Relaxed structures: P21/c MoO2(10-1) on P3121 GeO2(10-10)

1 cell of MoO2(10-1) on 1 of GeO2(10-10), with [010] along [1-210]; the film is strained by +1.5% and +1.3% in the plane and −1.8% along its normal. The learned potential PET-MAD placed the film on the substrate, for up to three pairs of terminations. DFT then relaxed up to 6 Å on each side of the interface, with the rest of the substrate held and the rest of the film rigid, and the same atoms of each slab alone.

The interface (15 Ge, 10 Mo and 50 O atoms), relaxed in r2SCAN+rVV10:
75
Lattice="4.9275 0 0 0 5.6507 0 0 0 46.08" pbc="T T F"
O 3.996 3.271 6.928
O 3.451 0.461 6.966
Ge 4.15 1.807 7.863
Ge 3.368 4.598 7.86
O 0.873 1.37 8.213
O 1.722 4.316 8.343
Ge 0.918 5.572 9.229
O 3.463 2.228 9.407
O 4.224 4.963 9.388
O 1.615 0.395 10.737
Ge 2.657 1.8 10.884
O 1.709 3.216 11.233
O 3.76 1.395 12.188
O 4.369 4.255 12.54
Ge 1.1 3.767 12.774
Ge 3.564 0 13.231
O 1.905 5.162 13.465
O 1.296 2.372 13.817
O 4.19 0.488 14.784
Ge 0.264 1.884 15.136
O 4.19 3.279 15.488
O 1.296 1.395 16.455
O 1.905 4.255 16.807
Ge 3.564 3.767 17.041
Ge 1.1 0 17.498
O 4.369 5.162 17.732
O 3.76 2.372 18.084
O 1.726 0.488 19.052
Ge 2.727 1.884 19.403
O 1.726 3.279 19.755
O 3.76 1.395 20.723
O 4.369 4.255 21.074
Ge 1.1 3.767 21.309
Ge 3.561 5.648 21.762
O 1.899 5.175 21.968
O 1.293 2.38 22.353
O 4.191 0.484 23.313
Ge 0.26 1.88 23.661
O 4.22 3.254 24.113
O 1.314 1.319 24.938
O 2.026 4.303 25.009
Ge 3.465 3.503 25.692
Ge 1.151 5.524 25.896
O 4.093 1.958 26.467
O 4.517 4.83 26.504
O 2 0.442 27.36
O 2.469 3.483 27.397
Mo 3.377 1.793 28.197
Mo 3.286 4.972 28.41
O 4.405 3.339 29.161
O 4.514 0.609 29.301
O 2.021 2.004 29.59
O 1.948 4.898 29.774
Mo 0.857 3.27 30.574
Mo 0.948 0.796 30.751
O 4.861 4.833 31.608
O 4.74 2.093 31.771
O 2.282 3.446 31.945
O 2.394 0.715 32.102
Mo 3.404 4.749 32.954
Mo 3.323 2.261 33.128
O 4.318 0.65 34.017
O 4.411 3.551 34.184
O 1.979 4.902 34.319
O 1.852 2.169 34.482
Mo 0.861 0.557 35.334
Mo 0.913 3.711 35.463
O 4.848 2.082 36.435
O 4.766 5.021 36.574
O 2.253 0.718 36.777
O 2.296 3.589 36.952
Mo 3.445 2.079 37.674
Mo 3.382 5.112 37.831
O 3.966 3.549 38.801
O 3.421 0.841 39.134

The strained slab of P21/c MoO2(10-1) alone (10 Mo and 20 O atoms), relaxed in r2SCAN+rVV10:
30
Lattice="4.9275 0 0 0 5.6507 0 0 0 25.6" pbc="T T F"
O 3.475 0.468 6.728
O 2.57 3.422 7.159
Mo 3.334 1.88 7.948
Mo 3.259 4.887 8.177
O 4.409 3.394 8.865
O 4.434 0.622 9.089
O 1.986 1.963 9.305
O 1.843 4.908 9.419
Mo 0.882 3.275 10.37
Mo 0.913 0.801 10.499
O 4.849 4.829 11.354
O 4.732 2.104 11.536
O 2.274 3.449 11.684
O 2.381 0.708 11.848
Mo 3.39 4.746 12.712
Mo 3.308 2.258 12.886
O 4.304 0.647 13.775
O 4.397 3.549 13.942
O 1.964 4.899 14.077
O 1.838 2.166 14.24
Mo 0.847 0.554 15.092
Mo 0.899 3.709 15.221
O 4.834 2.079 16.194
O 4.752 5.018 16.332
O 2.239 0.715 16.535
O 2.282 3.587 16.71
Mo 3.431 2.077 17.432
Mo 3.368 5.11 17.589
O 3.952 3.546 18.559
O 3.407 0.839 18.892
